Relaxed structures from a DFT study of Hg on Si's site in SiC (P63mc)

They can include metastable forms and reference structures, such as a clean host or a free molecule. Learned potentials proposed many of the starting structures, and made any amorphous part.

A periodic cell (C200HgSi199, charge -2), relaxed in HSE06:
400
Lattice="15.3638 0 0 -7.6819 13.3055 0 0 0 20.1123" pbc="T T T"
Si 0 0 0.002
Si 6.145 0 -0.001
Si 9.218 0 -0.001
Si -1.536 2.662 0.003
Si 1.536 2.662 0.003
Si 7.682 2.663 -0.001
Si -3.073 5.322 0.002
Si 0 5.322 0.003
Si 3.072 5.322 0.002
Si 6.146 5.323 0.001
Si 9.218 5.323 0.001
Si -4.61 7.983 0.001
Si 4.61 7.983 0.001
Si 7.682 7.983 0.002
Si -6.146 10.644 0.001
Si -3.074 10.644 -0.001
Si 0 10.644 -0.001
Si 3.074 10.644 -0.001
Si 6.146 10.644 0.001
C 0 0 1.883
C 6.146 0 1.881
C 9.218 0 1.881
C 1.539 2.66 1.881
C 4.615 2.664 1.872
C 7.682 2.662 1.881
C 10.748 2.664 1.872
C 13.825 2.66 1.881
C -3.074 5.323 1.883
C 0 5.325 1.881
C 3.073 5.323 1.883
C 6.146 5.323 1.885
C 9.218 5.323 1.885
C -4.61 7.984 1.885
C -1.542 7.988 1.872
C 1.541 7.988 1.872
C 4.609 7.984 1.885
C 7.682 7.983 1.886
C -6.146 10.644 1.885
C -3.074 10.644 1.881
C 0 10.645 1.881
C 3.073 10.644 1.881
C 6.146 10.644 1.885
C -4.608 13.299 1.872
C 4.608 13.299 1.872
Si 0 1.775 2.523
Si 3.083 1.768 2.501
Si 6.146 1.775 2.513
Si 9.218 1.775 2.513
Si 12.281 1.768 2.501
Si -1.536 4.435 2.523
Si 1.535 4.435 2.523
Si 4.607 4.434 2.517
Si 7.682 4.435 2.517
Si 10.756 4.434 2.517
Si -3.071 7.095 2.517
Si 0 7.108 2.501
Si 3.071 7.095 2.517
Si 6.145 7.096 2.518
Si 9.219 7.096 2.518
Si -4.609 9.758 2.517
Si -1.537 9.758 2.513
Si 1.537 9.758 2.513
Si 4.609 9.758 2.517
Si 7.682 9.758 2.518
Si -6.146 12.421 2.517
Si -3.073 12.418 2.513
Si 0 12.419 2.513
Si 3.073 12.418 2.513
Si 6.145 12.421 2.517
C 0 1.774 4.402
C 3.098 1.759 4.363
C 6.151 1.773 4.4
C 9.213 1.773 4.4
C 12.265 1.759 4.363
C -1.537 4.436 4.402
C 1.537 4.436 4.402
C 4.609 4.434 4.405
C 7.682 4.435 4.406
C 10.754 4.434 4.405
C -3.072 7.097 4.405
C 0 7.126 4.363
C 3.072 7.097 4.405
C 6.145 7.096 4.407
C 9.218 7.096 4.407
C -4.609 9.758 4.406
C -1.538 9.763 4.4
C 1.538 9.763 4.4
C 4.609 9.758 4.406
C 7.682 9.758 4.407
C -6.145 12.419 4.405
C -3.069 12.415 4.4
C 0 12.419 4.401
C 3.069 12.415 4.4
C 6.144 12.419 4.405
Si 0 0.01 5.035
Si 3.078 0.002 5.028
Si 6.146 0 5.025
Si 9.218 0 5.025
Si 12.285 0.002 5.028
Si 1.562 2.646 5.026
Si 13.801 2.646 5.026
Si 4.61 2.655 5.028
Si 7.682 2.659 5.029
Si 10.753 2.655 5.028
Si -3.064 5.317 5.035
Si 3.064 5.317 5.035
Si 6.143 5.32 5.031
Si 9.221 5.32 5.031
Si 0 5.352 5.026
Si -4.606 7.982 5.031
Si -1.532 7.988 5.028
Si 1.532 7.988 5.028
Si 4.605 7.982 5.031
Si 7.682 7.983 5.03
Si -6.145 10.648 5.031
Si -3.071 10.646 5.029
Si 0 10.645 5.025
Si 3.071 10.646 5.029
Si 6.144 10.648 5.031
C 1.766 2.528 6.817
C 13.597 2.528 6.817
C 0 5.588 6.817
C 0 0 6.916
C 4.655 2.661 6.913
C 7.682 2.662 6.914
C 10.709 2.661 6.913
C -3.073 5.322 6.916
C 3.072 5.322 6.916
C 6.148 5.324 6.915
C 9.216 5.324 6.915
C -1.56 8.023 6.913
C 1.559 8.023 6.913
C 4.612 7.985 6.915
C 7.682 7.983 6.914
C 10.752 7.985 6.915
C -3.073 10.644 6.914
C 0 10.65 6.911
C 3.073 10.644 6.914
C 6.146 10.641 6.915
C 9.218 10.641 6.915
C -4.587 13.266 6.913
C -1.532 13.303 6.911
C 1.532 13.303 6.911
C 4.586 13.266 6.913
Si 1.565 0.884 7.528
Si 4.61 0.886 7.535
Si 7.682 0.888 7.538
Si 10.753 0.886 7.535
Si 13.798 0.884 7.528
Hg -0.001 3.548 7.548
Si 3.09 3.525 7.528
Si 6.157 3.546 7.54
Si 9.207 3.546 7.54
Si 12.274 3.525 7.528
Si -1.525 6.236 7.528
Si 1.524 6.236 7.528
Si 4.601 6.205 7.54
Si 7.682 6.21 7.541
Si 10.763 6.205 7.54
Si -3.076 8.882 7.54
Si 0 8.872 7.535
Si 3.076 8.882 7.54
Si 6.146 8.87 7.541
Si 9.218 8.87 7.541
Si -4.601 11.523 7.54
Si -1.537 11.531 7.538
Si 1.536 11.531 7.538
Si 4.601 11.523 7.54
Si 7.682 11.541 7.54
C 1.541 0.89 9.435
C 4.611 0.886 9.434
C 7.682 0.887 9.434
C 10.753 0.886 9.434
C 13.822 0.89 9.435
C 3.073 3.543 9.435
C 6.148 3.548 9.437
C 9.216 3.548 9.437
C 12.291 3.543 9.435
C -1.532 6.212 9.435
C 1.532 6.212 9.435
C 4.608 6.209 9.435
C 7.682 6.21 9.435
C 10.755 6.209 9.435
C -3.074 8.873 9.437
C 0 8.872 9.434
C 3.074 8.873 9.437
C 6.146 8.87 9.435
C 9.218 8.87 9.435
C -4.608 11.53 9.437
C -1.536 11.532 9.434
C 1.536 11.532 9.434
C 4.608 11.53 9.437
C 7.682 11.533 9.435
C 0 3.548 9.722
Si 0 0.013 10.043
Si -3.062 5.316 10.043
Si 3.061 5.316 10.043
Si 3.068 0.005 10.052
Si 6.144 0.001 10.051
Si 9.22 0.001 10.051
Si 12.295 0.005 10.052
Si -1.531 2.665 10.093
Si 1.53 2.665 10.093
Si 4.602 2.663 10.052
Si 7.682 2.662 10.054
Si 10.761 2.663 10.052
Si 0 5.316 10.093
Si 6.143 5.322 10.051
Si 9.221 5.322 10.051
Si -4.607 7.981 10.051
Si -1.535 7.977 10.052
Si 1.534 7.977 10.052
Si 4.607 7.981 10.051
Si 7.682 7.983 10.052
Si -6.147 10.647 10.051
Si -3.074 10.644 10.054
Si 0 10.642 10.051
Si 3.073 10.644 10.054
Si 6.146 10.647 10.051
C 0 0.002 11.942
C 6.146 0 11.942
C 9.217 0 11.942
C 4.613 2.659 11.946
C 7.682 2.66 11.943
C 10.751 2.659 11.946
C -3.071 5.321 11.942
C 3.071 5.321 11.942
C 6.145 5.322 11.942
C 9.219 5.322 11.942
C -4.609 7.983 11.942
C -1.536 7.988 11.946
C 1.536 7.988 11.946
C 4.609 7.983 11.942
C 7.682 7.984 11.942
C -6.146 10.645 11.942
C -3.072 10.645 11.943
C 0 10.645 11.942
C 3.072 10.645 11.943
C 6.145 10.645 11.942
C -4.605 13.304 11.946
C 4.605 13.304 11.946
C 1.561 2.647 11.989
C 13.802 2.647 11.989
C 0 5.351 11.989
Si 0 1.777 12.577
Si 3.081 1.769 12.589
Si 6.146 1.775 12.568
Si 9.218 1.775 12.568
Si 12.282 1.769 12.589
Si -1.534 4.434 12.577
Si 1.534 4.434 12.577
Si 4.605 4.434 12.567
Si 7.682 4.435 12.567
Si 10.758 4.434 12.567
Si -3.07 7.094 12.567
Si 0 7.106 12.589
Si 3.07 7.094 12.567
Si 6.144 7.096 12.567
Si 9.219 7.096 12.567
Si -4.609 9.758 12.567
Si -1.537 9.758 12.568
Si 1.537 9.758 12.568
Si 4.609 9.758 12.567
Si 7.682 9.759 12.567
Si -6.146 12.423 12.567
Si -3.073 12.418 12.568
Si 0 12.419 12.567
Si 3.073 12.418 12.568
Si 6.146 12.423 12.567
C 0 1.772 14.474
C 3.082 1.769 14.48
C 6.147 1.774 14.463
C 9.217 1.774 14.463
C 12.282 1.769 14.48
C -1.538 4.436 14.474
C 1.538 4.436 14.474
C 4.609 4.435 14.463
C 7.682 4.435 14.462
C 10.754 4.435 14.463
C -3.072 7.097 14.463
C 0 7.107 14.48
C 3.072 7.097 14.463
C 6.146 7.097 14.461
C 9.218 7.097 14.461
C -4.609 9.758 14.462
C -1.537 9.759 14.463
C 1.537 9.759 14.463
C 4.609 9.758 14.462
C 7.682 9.757 14.461
C -6.145 12.419 14.464
C -3.072 12.418 14.463
C 0 12.419 14.462
C 3.071 12.418 14.463
C 6.145 12.419 14.463
Si 0 0.001 15.085
Si 6.146 0 15.082
Si 9.218 0 15.082
Si 1.539 2.66 15.086
Si 4.612 2.661 15.087
Si 7.682 2.661 15.081
Si 10.752 2.661 15.087
Si 13.825 2.66 15.086
Si -3.073 5.322 15.085
Si 0 5.325 15.086
Si 3.072 5.322 15.085
Si 6.145 5.322 15.081
Si 9.219 5.322 15.081
Si -4.609 7.983 15.081
Si -1.537 7.986 15.087
Si 1.537 7.986 15.087
Si 4.608 7.983 15.081
Si 7.682 7.984 15.081
Si -6.146 10.645 15.081
Si -3.073 10.645 15.081
Si 0 10.645 15.082
Si 3.072 10.645 15.081
Si 6.145 10.645 15.081
Si -4.607 13.303 15.087
Si 4.607 13.303 15.087
C 6.146 0 16.968
C 9.218 0 16.968
C -1.537 2.661 16.973
C 1.537 2.661 16.973
C 4.611 2.663 16.973
C 7.682 2.662 16.968
C 10.752 2.663 16.973
C -3.075 5.323 16.971
C 0 5.323 16.973
C 3.074 5.323 16.971
C 6.146 5.323 16.968
C 9.218 5.323 16.968
C -4.61 7.983 16.968
C -1.539 7.985 16.973
C 1.539 7.985 16.973
C 4.61 7.983 16.968
C 7.682 7.984 16.968
C -6.146 10.644 16.968
C -3.073 10.644 16.968
C 0 10.645 16.968
C 3.073 10.644 16.968
C 6.146 10.644 16.968
C -7.682 13.304 16.971
C -4.609 13.303 16.973
C 4.609 13.303 16.973
Si 1.536 0.887 17.6
Si 4.609 0.887 17.598
Si 7.682 0.888 17.597
Si 10.754 0.887 17.598
Si 13.828 0.887 17.6
Si 0 3.548 17.6
Si 3.073 3.549 17.6
Si 6.147 3.55 17.598
Si 9.217 3.55 17.598
Si 12.291 3.549 17.6
Si -1.537 6.209 17.6
Si 1.537 6.209 17.6
Si 4.609 6.21 17.599
Si 7.682 6.21 17.598
Si 10.754 6.21 17.599
Si -3.075 8.871 17.598
Si 0 8.871 17.598
Si 3.075 8.871 17.598
Si 6.146 8.87 17.598
Si 9.218 8.87 17.598
Si -4.61 11.53 17.598
Si -1.537 11.531 17.597
Si 1.537 11.531 17.597
Si 4.61 11.53 17.598
Si 7.682 11.531 17.599
C 1.536 0.886 19.489
C 4.609 0.887 19.487
C 7.682 0.888 19.488
C 10.754 0.887 19.487
C 13.827 0.886 19.489
C 0 3.548 19.489
C 3.073 3.549 19.489
C 12.29 3.549 19.489
C 6.148 3.551 19.486
C 9.216 3.551 19.486
C -1.537 6.21 19.489
C 1.537 6.21 19.489
C 4.61 6.21 19.49
C 7.682 6.21 19.49
C 10.754 6.21 19.49
C -3.076 8.871 19.486
C 0 8.871 19.487
C 3.076 8.871 19.486
C 6.146 8.87 19.49
C 9.217 8.87 19.49
C -4.61 11.529 19.486
C -1.537 11.531 19.488
C 1.537 11.531 19.488
C 4.61 11.529 19.486
C 7.682 11.53 19.49
Si 4.611 2.663 20.108
Si 10.752 2.663 20.108
Si -1.539 7.984 20.108
Si 1.539 7.984 20.108
Si -4.61 13.303 20.108
Si 4.61 13.303 20.108

A periodic cell (C200HgSi199, net moment 2 μB), relaxed in DD-r2SCAN (15.1% exact exchange):
400
Lattice="15.3472 0 0 -7.6736 13.291 0 0 0 20.0951" pbc="T T T"
Si 0 0 -0.001
Si 12.277 0 -0.001
Si -1.535 2.658 0
Si 1.535 2.658 -0.001
Si 10.743 2.658 -0.001
Si -3.07 5.317 -0.001
Si 0 5.317 -0.001
C 6.139 5.055 1.761
C 4.377 8.106 1.761
C 7.9 8.106 1.761
C 0 0.002 1.884
C 3.071 -0.001 1.881
C 9.206 -0.001 1.881
C 12.277 0.002 1.884
C 4.594 2.629 1.878
C 7.683 2.629 1.878
C -1.535 2.658 1.884
C 1.533 2.657 1.884
C 10.744 2.657 1.884
C -3.068 5.316 1.884
C -0.002 5.316 1.884
C 3.068 5.316 1.885
C 9.209 5.316 1.885
C -4.574 7.981 1.878
C -1.535 7.977 1.881
C 1.504 7.981 1.878
C -3.066 10.635 1.881
C -0.004 10.635 1.881
C 6.139 10.635 1.885
C -6.119 10.657 1.878
C 3.049 10.657 1.878
C -1.535 13.287 1.881
Si -0.002 1.773 2.514
Si 3.061 1.763 2.515
Si 6.139 1.763 2.513
Si 9.216 1.763 2.515
Si 12.279 1.773 2.514
Si -1.535 4.429 2.514
Si 1.531 4.429 2.515
Si 4.583 4.397 2.518
Si 7.695 4.397 2.518
Si 10.746 4.429 2.515
Si -3.058 7.087 2.515
Si -0.012 7.087 2.515
Si 3.03 7.087 2.518
Si 9.247 7.087 2.518
Si -1.535 9.748 2.512
Si -4.596 9.752 2.513
Si 1.526 9.752 2.513
Si 4.586 9.782 2.518
Si 7.691 9.782 2.518
Si -6.135 12.417 2.515
Si -3.069 12.404 2.512
Si -0.001 12.404 2.512
Si 3.065 12.417 2.515
Si 6.139 12.409 2.515
Hg 6.139 7.089 2.57
C 0 1.772 4.404
C 3.069 1.772 4.404
C 6.139 1.771 4.403
C 9.208 1.772 4.404
C 12.278 1.772 4.404
C -1.535 4.43 4.404
C 1.536 4.431 4.405
C 4.609 4.431 4.408
C 7.668 4.431 4.408
C 10.742 4.431 4.405
C -3.069 7.089 4.404
C -0.001 7.089 4.404
C 3.072 7.093 4.408
C 9.205 7.093 4.408
C -4.603 9.748 4.403
C -1.535 9.747 4.402
C 1.533 9.748 4.403
C 4.602 9.742 4.408
C 7.675 9.742 4.408
C -6.139 12.406 4.404
C -3.07 12.405 4.402
C 0 12.405 4.402
C 3.069 12.406 4.404
C 6.139 12.404 4.405
C 6.139 7.089 4.689
Si -0.001 0 5.026
Si 3.07 0 5.026
Si 6.139 0 5.025
Si 9.207 0 5.026
Si 12.278 0 5.026
Si -1.535 2.658 5.025
Si 1.535 2.659 5.026
Si 4.605 2.658 5.028
Si 7.672 2.658 5.028
Si 10.743 2.659 5.026
Si -3.07 5.317 5.026
Si 0 5.317 5.026
Si 3.073 5.319 5.027
Si 9.204 5.319 5.027
Si -4.605 7.976 5.028
Si -1.535 7.975 5.026
Si 1.535 7.976 5.028
Si -6.138 10.632 5.028
Si -3.069 10.633 5.025
Si -0.001 10.633 5.025
Si 3.068 10.632 5.028
Si 6.139 10.629 5.027
Si 6.139 5.311 5.086
Si 4.599 7.977 5.086
Si 7.678 7.977 5.086
C 0 0 6.909
C 3.069 0 6.909
C 6.139 0 6.909
C 9.208 0 6.909
C 12.277 0 6.909
C -1.535 2.658 6.908
C 1.535 2.659 6.909
C 4.604 2.655 6.913
C 7.673 2.655 6.913
C 10.742 2.659 6.909
C -3.07 5.317 6.909
C 0 5.317 6.909
C 3.071 5.317 6.912
C 9.206 5.317 6.912
C -4.602 7.977 6.913
C -1.535 7.975 6.909
C 1.532 7.977 6.913
C -6.136 10.634 6.913
C -3.069 10.633 6.909
C -0.001 10.633 6.909
C 3.066 10.634 6.913
C 6.139 10.631 6.912
C 6.139 5.29 6.961
C 4.581 7.988 6.961
C 7.696 7.988 6.961
Si 1.534 0.886 7.537
Si 4.603 0.885 7.538
Si 7.674 0.885 7.538
Si 10.743 0.886 7.537
Si 13.812 0.886 7.537
Si 0 3.545 7.537
Si 3.07 3.544 7.539
Si 9.207 3.544 7.539
Si 12.277 3.545 7.537
Si -1.535 6.203 7.537
Si 1.535 6.204 7.539
Si 10.742 6.204 7.539
Si -3.068 8.861 7.538
Si -0.002 8.861 7.538
Si -4.604 11.52 7.538
Si -1.535 11.519 7.537
Si 1.534 11.52 7.538
Si 4.603 11.518 7.539
Si 7.674 11.518 7.539
Si 6.139 3.531 7.562
Si 4.603 6.202 7.556
Si 7.674 6.202 7.556
Si 3.058 8.867 7.562
Si 6.139 8.862 7.556
Si 9.219 8.867 7.562
C 1.535 0.886 9.427
C 4.604 0.885 9.428
C 7.674 0.885 9.428
C 10.743 0.886 9.427
C 13.812 0.886 9.427
C 0 3.544 9.427
C 3.07 3.544 9.429
C 6.139 3.535 9.445
C 9.207 3.544 9.429
C 12.278 3.544 9.427
C -1.535 6.203 9.427
C 1.534 6.203 9.429
C 4.602 6.202 9.442
C 7.675 6.202 9.442
C 10.743 6.203 9.429
C -3.068 8.861 9.428
C -0.002 8.861 9.428
C 3.061 8.866 9.445
C 6.139 8.863 9.442
C 9.217 8.866 9.445
C -4.603 11.52 9.428
C -1.535 11.519 9.427
C 1.533 11.52 9.428
C 4.603 11.519 9.429
C 7.674 11.519 9.429
Si 0 0 10.047
Si 3.069 0 10.048
Si 6.139 -0.001 10.048
Si 9.208 0 10.048
Si 12.277 0 10.047
Si -1.535 2.658 10.047
Si 1.534 2.658 10.047
Si 10.743 2.658 10.047
Si -3.069 5.316 10.047
Si 0 5.316 10.047
Si -1.535 7.975 10.048
Si -3.069 10.633 10.048
Si -0.001 10.633 10.048
Si 4.602 2.655 10.054
Si 7.675 2.655 10.054
Si 3.068 5.316 10.052
Si 6.139 5.313 10.055
Si 9.209 5.316 10.052
Si -4.601 7.975 10.054
Si 1.531 7.975 10.054
Si 4.601 7.977 10.055
Si 7.676 7.977 10.055
Si -6.137 10.636 10.054
Si 3.067 10.636 10.054
Si 6.139 10.635 10.052
C -0.001 0.001 11.931
C 3.069 0 11.931
C 6.139 0 11.931
C 9.208 0 11.931
C 12.278 0.001 11.931
C -1.535 2.658 11.931
C 1.533 2.658 11.931
C 4.602 2.657 11.935
C 7.675 2.657 11.935
C 10.744 2.658 11.931
C -3.069 5.316 11.931
C -0.001 5.316 11.931
C 3.067 5.315 11.935
C 6.139 5.315 11.937
C 9.21 5.315 11.935
C -4.602 7.974 11.935
C -1.535 7.974 11.931
C 1.532 7.974 11.935
C 4.603 7.975 11.937
C 7.674 7.975 11.937
C -6.139 10.636 11.935
C -3.069 10.633 11.931
C -0.001 10.633 11.931
C 3.069 10.636 11.935
C 6.139 10.635 11.935
Si -0.001 1.773 12.559
Si 3.067 1.772 12.559
Si 6.139 1.771 12.559
Si 9.21 1.772 12.559
Si 12.278 1.773 12.559
Si -1.535 4.43 12.559
Si 1.533 4.43 12.56
Si 4.603 4.43 12.56
Si 7.674 4.43 12.56
Si 10.744 4.43 12.56
Si -3.068 7.087 12.559
Si -0.002 7.087 12.559
Si 3.068 7.088 12.56
Si 6.139 7.089 12.56
Si 9.209 7.088 12.56
Si -4.604 9.747 12.559
Si -1.535 9.747 12.558
Si 1.534 9.747 12.559
Si 4.604 9.748 12.56
Si 7.673 9.748 12.56
Si -6.14 12.407 12.559
Si -3.07 12.405 12.558
Si 0 12.405 12.558
Si 3.07 12.407 12.559
Si 6.139 12.407 12.56
C -0.001 1.773 14.45
C 3.066 1.771 14.447
C 6.139 1.772 14.448
C 9.211 1.771 14.447
C 12.278 1.773 14.45
C -1.535 4.43 14.45
C 1.533 4.429 14.449
C 4.603 4.43 14.448
C 7.675 4.43 14.448
C 10.745 4.429 14.449
C -3.067 7.087 14.447
C -0.003 7.087 14.447
C 3.068 7.088 14.448
C 6.139 7.089 14.448
C 9.209 7.088 14.448
C -4.604 9.747 14.448
C -1.535 9.746 14.448
C 1.534 9.747 14.448
C 4.604 9.748 14.448
C 7.673 9.748 14.448
C -6.14 12.408 14.447
C -3.07 12.405 14.448
C 0 12.405 14.448
C 3.07 12.408 14.447
C 6.139 12.407 14.449
Si -0.001 0.001 15.07
Si 3.068 0.001 15.068
Si 6.139 0 15.067
Si 9.209 0.001 15.068
Si 12.278 0.001 15.07
Si -1.535 2.658 15.071
Si 1.533 2.658 15.07
Si 4.601 2.656 15.064
Si 7.676 2.656 15.064
Si 10.744 2.658 15.07
Si -3.069 5.316 15.07
Si -0.001 5.316 15.07
Si 3.067 5.316 15.067
Si 6.139 5.316 15.065
Si 9.21 5.316 15.067
Si -4.601 7.973 15.064
Si -1.535 7.974 15.068
Si 1.531 7.973 15.064
Si 4.603 7.975 15.065
Si 7.674 7.975 15.065
Si -6.139 10.637 15.064
Si -3.069 10.633 15.067
Si -0.001 10.633 15.067
Si 3.069 10.637 15.064
Si 6.139 10.635 15.067
C 4.599 2.654 16.943
C 7.678 2.654 16.943
C 3.067 5.315 16.95
C 6.139 5.313 16.947
C 9.211 5.315 16.95
C -4.598 7.973 16.943
C 1.528 7.973 16.943
C 4.601 7.976 16.947
C 7.676 7.977 16.947
C -6.138 10.639 16.943
C 3.068 10.639 16.943
C 6.139 10.636 16.95
C 0 0.001 16.954
C 3.068 0.001 16.951
C 6.139 -0.001 16.951
C 9.209 0.001 16.951
C 12.278 0.001 16.954
C -1.535 2.658 16.955
C 1.534 2.658 16.954
C 10.744 2.658 16.954
C -3.069 5.316 16.954
C -0.001 5.316 16.954
C -1.535 7.974 16.951
C -3.069 10.633 16.951
C -0.001 10.633 16.951
Si 1.534 0.886 17.582
Si 4.603 0.884 17.577
Si 7.674 0.884 17.577
Si 10.743 0.886 17.582
Si 13.812 0.887 17.583
Si -0.001 3.544 17.583
Si 3.069 3.544 17.579
Si 6.139 3.531 17.559
Si 9.208 3.544 17.579
Si 12.278 3.544 17.583
Si -1.535 6.203 17.582
Si 1.534 6.203 17.579
Si 4.601 6.201 17.57
Si 7.676 6.201 17.57
Si 10.744 6.203 17.579
Si -3.068 8.861 17.577
Si -0.002 8.861 17.577
Si 3.058 8.868 17.559
Si 6.139 8.864 17.57
Si 9.22 8.868 17.559
Si -4.603 11.521 17.577
Si -1.535 11.519 17.579
Si 1.533 11.521 17.577
Si 4.603 11.52 17.579
Si 7.674 11.52 17.579
C 6.139 3.516 19.433
C 3.044 8.875 19.433
C 9.233 8.875 19.433
C 1.535 0.886 19.473
C 4.603 0.882 19.468
C 7.674 0.882 19.468
C 10.743 0.886 19.473
C 13.812 0.886 19.474
C 0 3.545 19.474
C 3.07 3.544 19.471
C 9.207 3.544 19.471
C 12.277 3.545 19.474
C -1.535 6.203 19.473
C 1.534 6.204 19.471
C 4.601 6.201 19.459
C 7.676 6.201 19.459
C 10.743 6.204 19.471
C -3.065 8.862 19.468
C -0.005 8.862 19.468
C 6.139 8.864 19.459
C -4.601 11.522 19.468
C -1.535 11.519 19.47
C 1.531 11.522 19.468
C 4.603 11.519 19.471
C 7.674 11.519 19.471
Si 6.139 5.291 20.037
Si 4.582 7.987 20.037
Si 7.695 7.987 20.037
Si 3.07 0 20.091
Si 9.207 0 20.091
Si 4.604 2.651 20.084
Si 7.673 2.651 20.084
Si 3.07 5.317 20.091
Si 9.207 5.317 20.091
Si -4.599 7.978 20.084
Si -1.535 7.975 20.091
Si 1.528 7.978 20.084
Si -6.133 10.636 20.084
Si -3.068 10.634 20.091
Si -0.002 10.634 20.091
Si 3.063 10.636 20.084
Si 6.139 10.632 20.091
Si -1.535 13.29 20.091
